Relaxed structures from a DFT study of these cases:
- bulk tetragonal (P4mm) PbZr0.5Ti0.5O3; ordered alloy, stress-free
- bulk cubic perovskite SrNbO3; stress-free
- a shorted capacitor of tetragonal (P4mm) PbZr0.5Ti0.5O3 (001) between SrO-ended SrNbO3(001) electrodes; 17 cation planes thick, ending in (Zr,Ti)O2, ordered alloy, cubic perovskite SrNbO3 strained to fit the film, abrupt single-domain model

They can include metastable forms, forms that only their symmetry keeps from distorting, and reference structures, such as a clean host or a free molecule. Many lattices were held, and may come from another functional. Learned potentials proposed many of the starting structures, and made any amorphous part.

A periodic stack of film and electrode (6 Nb, 72 O, 16 Pb, 8 Sr, 9 Ti and 9 Zr atoms), relaxed in r2SCAN+rVV10 with its third lattice vector free:
120
Lattice="5.6398 0 0 0 5.6398 0 0 0 50.0845" pbc="T T T"
O 1.361 1.459 1.559
O 4.278 1.459 1.559
O 1.361 4.181 1.559
O 4.278 4.181 1.559
Zr 2.82 0 1.859
Ti 0 2.82 1.922
O 0 2.82 3.689
O 2.82 0 3.858
Pb 0 0 4.209
Pb 2.82 2.82 4.209
O 1.362 1.458 5.796
O 4.278 1.458 5.796
O 1.362 4.181 5.796
O 4.278 4.181 5.796
Zr 2.82 0 6.087
Ti 0 2.82 6.159
O 0 2.82 7.925
O 2.82 0 8.089
Pb 0 0 8.444
Pb 2.82 2.82 8.444
O 1.362 1.458 10.03
O 4.278 1.458 10.03
O 1.362 4.181 10.03
O 4.278 4.181 10.03
Zr 2.82 0 10.318
Ti 0 2.82 10.392
O 0 2.82 12.158
O 2.82 0 12.321
Pb 0 0 12.676
Pb 2.82 2.82 12.676
O 1.362 1.458 14.263
O 4.278 1.458 14.263
O 1.362 4.181 14.263
O 4.278 4.181 14.263
Zr 2.82 0 14.548
Ti 0 2.82 14.626
O 0 2.82 16.392
O 2.82 0 16.553
Pb 0 0 16.908
Pb 2.82 2.82 16.908
O 1.362 1.458 18.496
O 4.278 1.458 18.496
O 1.362 4.181 18.496
O 4.278 4.181 18.496
Zr 2.82 0 18.77
Ti 0 2.82 18.861
O 0 2.82 20.632
O 2.82 0 20.782
Pb 0 0 21.136
Pb 2.82 2.82 21.136
O 1.362 1.458 22.737
O 4.278 1.458 22.737
O 1.362 4.181 22.737
O 4.278 4.181 22.737
Zr 2.82 0 22.974
Ti 0 2.82 23.1
O 0 2.82 24.893
O 2.82 0 24.999
Pb 0 0 25.334
Pb 2.82 2.82 25.334
O 1.36 1.46 26.987
O 4.28 1.46 26.987
O 1.36 4.179 26.987
O 4.28 4.179 26.987
Zr 2.82 0 27.144
Ti 0 2.82 27.303
O 2.82 0 29.179
O 0 2.82 29.163
Pb 0 0 29.418
Pb 2.82 2.82 29.418
Zr 2.82 0 31.288
O 1.369 1.451 31.281
O 4.271 1.451 31.281
O 1.369 4.189 31.281
O 4.271 4.189 31.281
Ti 0 2.82 31.357
Sr 0 0 33.317
O 2.82 0 33.337
O 0 2.82 33.28
Sr 2.82 2.82 33.317
O 1.411 1.409 35.345
O 4.229 1.409 35.345
Nb 0 2.82 35.337
O 1.411 4.231 35.345
O 4.229 4.231 35.345
Nb 2.82 0 35.371
Sr 0 0 37.395
O 2.82 0 37.382
O 0 2.82 37.362
Sr 2.82 2.82 37.395
Nb 2.82 0 39.4
O 1.41 1.41 39.377
O 4.23 1.41 39.377
Nb 0 2.82 39.392
O 1.41 4.23 39.377
O 4.23 4.23 39.377
O 2.82 0 41.416
O 0 2.82 41.403
Sr 0 0 41.502
Sr 2.82 2.82 41.502
O 1.411 1.408 43.338
O 4.228 1.408 43.338
O 1.411 4.231 43.338
O 4.228 4.231 43.338
Nb 2.82 0 43.492
Nb 0 2.82 43.504
O 2.82 0 45.385
O 0 2.82 45.359
Sr 0 0 45.813
Sr 2.82 2.82 45.813
O 1.37 1.45 47.377
O 4.27 1.45 47.377
O 1.37 4.19 47.377
O 4.27 4.19 47.377
Zr 2.82 0 47.739
Ti 0 2.82 47.753
O 0 2.82 49.524
O 2.82 0 49.716
Pb 0 0 50.052
Pb 2.82 2.82 50.052
